Relaxed crystal structures

CuTaNbS4 (P3m1), relaxed in r2SCAN:
{"group": "P3m1", "cell": {"a": 3.374, "c": 12.911}, "sites": [["Cu", "1a", 0, 0, 0], ["Ta", "1b", "1/3", "2/3", 0.2904], ["Nb", "1a", 0, 0, 0.778], ["S", "1a", 0, 0, 0.17], ["S", "1a", 0, 0, 0.4067], ["S", "1b", "1/3", "2/3", 0.6606], ["S", "1b", "1/3", "2/3", 0.9026]]}

Ba2CuS3 (Cmc21), relaxed in r2SCAN:
{"group": "Cmc2_1", "cell": {"a": 4.268, "b": 17.087, "c": 8.729}, "sites": [["Ba", "4a", 0, 0.4619, 0.08], ["Ba", "4a", 0, 0.2053, 0.238], ["Cu", "4a", 0, 0.8882, 0.3558], ["S", "4a", 0, 0.0219, 0.3138], ["S", "4a", 0, 0.8201, 0.1195], ["S", "4a", 0, 0.3576, 0.4586]]}

Ti3S (I-4), relaxed in r2SCAN:
{"group": "I-4", "cell": {"a": 9.947, "c": 4.87}, "sites": [["Ti", "8g", 0.0842, 0.1044, 0.2266], ["Ti", "8g", 0.3617, 0.0212, 0.9792], ["Ti", "8g", 0.181, 0.2173, 0.7442], ["S", "8g", 0.291, 0.0384, 0.4751]]}
